Relaxed structures: Fm-3m Ag(111) on Pmmn Cu3Al(001)

6 cells of Ag(111) on 2 of Cu3Al(001), with [1-21] along [010]; the film is strained by +1.9% and −3.6% in the plane and +0.8% along its normal. The learned potential PET-MAD placed the film on the substrate, for up to three pairs of terminations. DFT then relaxed up to 6 Å on each side of the interface, with the rest of the substrate held and the rest of the film rigid, and the same atoms of each slab alone.

The interface (Ag30Al12Cu36), relaxed in r2SCAN+rVV10:
78
Lattice="0 5.0961 0 -8.3503 0 0 0 0 38.4" pbc="T T F"
Cu -6.264 1.264 7.608
Cu -2.089 1.264 7.608
Cu -6.265 3.83 7.607
Cu -2.089 3.83 7.607
Al -4.176 2.549 8.129
Al -0.001 2.549 8.129
Cu -4.175 5.094 8.209
Cu 0 5.094 8.209
Al -6.261 0 9.75
Al -2.086 0 9.75
Cu -6.263 2.547 9.765
Cu -2.087 2.547 9.765
Cu -4.175 1.281 10.456
Cu 0 1.281 10.456
Cu -4.176 3.815 10.456
Cu -0.001 3.815 10.456
Cu -6.263 1.276 11.936
Cu -2.087 1.276 11.936
Cu -6.263 3.819 11.934
Cu -2.088 3.819 11.934
Cu -4.175 0 12.665
Cu 0 0 12.665
Al -4.175 2.548 12.677
Al 0 2.548 12.677
Al -6.263 0 14.13
Al -2.088 0 14.13
Cu -6.263 2.548 14.143
Cu -2.088 2.548 14.143
Cu -4.176 1.272 14.892
Cu 0.001 1.272 14.893
Cu -8.349 3.824 14.892
Cu -4.176 3.824 14.892
Cu -6.263 1.272 16.36
Cu -2.088 1.279 16.355
Cu -6.263 3.824 16.361
Cu -2.088 3.817 16.353
Cu -8.335 0.001 17.073
Cu -4.191 0.001 17.073
Al -4.158 2.549 17.104
Al -0.017 2.549 17.104
Cu -6.263 2.548 18.534
Al -2.087 5.094 18.527
Al -6.263 0.002 18.685
Cu -2.087 2.548 18.687
Cu -4.173 1.27 19.256
Cu -0.002 1.27 19.256
Cu -8.348 3.827 19.256
Cu -4.177 3.827 19.256
Ag -6.262 2.55 21.13
Ag -2.087 0.004 21.157
Ag -7.631 0.003 21.441
Ag -4.894 0.003 21.441
Ag -3.453 2.552 21.418
Ag -0.722 2.552 21.418
Ag -2.085 1.621 23.733
Ag -7.636 1.659 23.716
Ag -4.885 1.658 23.716
Ag -6.26 4.161 23.738
Ag -3.462 4.202 23.718
Ag -0.709 4.202 23.719
Ag -6.26 0.724 26.093
Ag -3.476 0.724 26.093
Ag -0.693 0.724 26.093
Ag -7.652 3.272 26.093
Ag -4.868 3.272 26.093
Ag -2.085 3.272 26.093
Ag -6.259 2.366 28.452
Ag -3.476 2.366 28.452
Ag -0.692 2.366 28.452
Ag -7.651 4.914 28.452
Ag -4.867 4.914 28.452
Ag -2.084 4.914 28.452
Ag -7.652 1.463 30.835
Ag -4.868 1.463 30.835
Ag -2.085 1.463 30.835
Ag -6.26 4.011 30.835
Ag -3.476 4.011 30.835
Ag -0.693 4.011 30.835

The strained slab of Fm-3m Ag(111) alone (Ag30), relaxed in r2SCAN+rVV10:
30
Lattice="0 5.0961 0 -8.3503 0 0 0 0 23.04" pbc="T T F"
Ag -7.651 0 6.797
Ag -4.868 0 6.797
Ag -2.085 0 6.797
Ag -6.26 2.548 6.797
Ag -3.476 2.548 6.797
Ag -0.693 2.548 6.797
Ag -7.65 1.644 9.154
Ag -4.867 1.644 9.154
Ag -2.083 1.644 9.154
Ag -6.259 4.192 9.154
Ag -3.475 4.192 9.154
Ag -0.692 4.192 9.154
Ag -6.258 0.724 11.521
Ag -3.474 0.724 11.521
Ag -0.691 0.724 11.521
Ag -7.65 3.272 11.521
Ag -4.866 3.272 11.521
Ag -2.083 3.272 11.521
Ag -6.257 2.366 13.88
Ag -3.474 2.366 13.88
Ag -0.69 2.366 13.88
Ag -7.649 4.915 13.88
Ag -4.866 4.915 13.88
Ag -2.082 4.915 13.88
Ag -7.65 1.464 16.263
Ag -4.866 1.464 16.263
Ag -2.083 1.464 16.263
Ag -6.258 4.011 16.263
Ag -3.474 4.011 16.263
Ag -0.691 4.011 16.263

The interface (Ag30Al12Cu36), relaxed in r2SCAN+rVV10:
78
Lattice="0 5.0961 0 -8.3503 0 0 0 0 38.4" pbc="T T F"
Cu -6.261 2.546 7.628
Cu -2.086 2.546 7.628
Al -6.263 5.094 7.582
Al -2.088 5.094 7.582
Cu -4.175 1.275 8.228
Cu 0 1.275 8.228
Cu -8.349 3.814 8.228
Cu -4.174 3.814 8.228
Cu -6.264 1.273 9.774
Cu -2.089 1.273 9.774
Cu -6.262 3.821 9.774
Cu -2.087 3.821 9.774
Al -4.176 2.548 10.483
Al -0.001 2.548 10.483
Cu -4.176 5.095 10.46
Cu 0 5.095 10.46
Al -6.263 0 11.967
Al -2.088 0 11.967
Cu -6.263 2.546 11.965
Cu -2.087 2.546 11.965
Cu -4.175 1.27 12.699
Cu 0 1.27 12.699
Cu -4.175 3.826 12.699
Cu 0 3.826 12.699
Cu -6.263 1.278 14.149
Cu -2.088 1.278 14.149
Cu -6.263 3.818 14.149
Cu -2.088 3.818 14.149
Cu -4.174 0 14.894
Al -4.174 2.548 14.919
Al 0.001 2.548 14.919
Cu 0.001 5.095 14.894
Al -2.085 0.002 16.382
Cu -2.085 2.541 16.41
Cu -6.26 2.552 16.411
Al -6.26 5.091 16.382
Cu -4.16 1.265 17.124
Cu -0.009 1.263 17.124
Cu -8.335 3.828 17.125
Cu -4.184 3.83 17.125
Cu -6.256 1.264 18.564
Cu -2.081 3.827 18.564
Cu -2.085 1.269 18.69
Cu -6.26 3.822 18.692
Al -8.345 2.542 19.289
Al -4.171 2.549 19.288
Cu -8.346 5.093 19.295
Cu -4.169 5.093 19.295
Ag -6.346 1.267 21.187
Ag -2.171 3.822 21.188
Ag -3.544 1.262 21.493
Ag -0.807 1.262 21.455
Ag -7.718 3.829 21.496
Ag -4.984 3.828 21.457
Ag -2.166 0.343 23.789
Ag -7.724 0.389 23.775
Ag -4.969 0.379 23.777
Ag -6.342 2.894 23.792
Ag -3.549 2.933 23.771
Ag -0.795 2.924 23.774
Ag -7.736 1.999 26.146
Ag -4.952 1.999 26.146
Ag -2.169 1.999 26.146
Ag -6.344 4.547 26.146
Ag -3.561 4.547 26.146
Ag -0.777 4.547 26.146
Ag -6.344 1.093 28.506
Ag -3.56 1.093 28.506
Ag -0.777 1.093 28.506
Ag -7.735 3.641 28.506
Ag -4.952 3.641 28.506
Ag -2.168 3.641 28.506
Ag -7.736 0.19 30.888
Ag -4.952 0.19 30.888
Ag -2.169 0.19 30.888
Ag -6.344 2.738 30.888
Ag -3.561 2.738 30.888
Ag -0.777 2.738 30.888
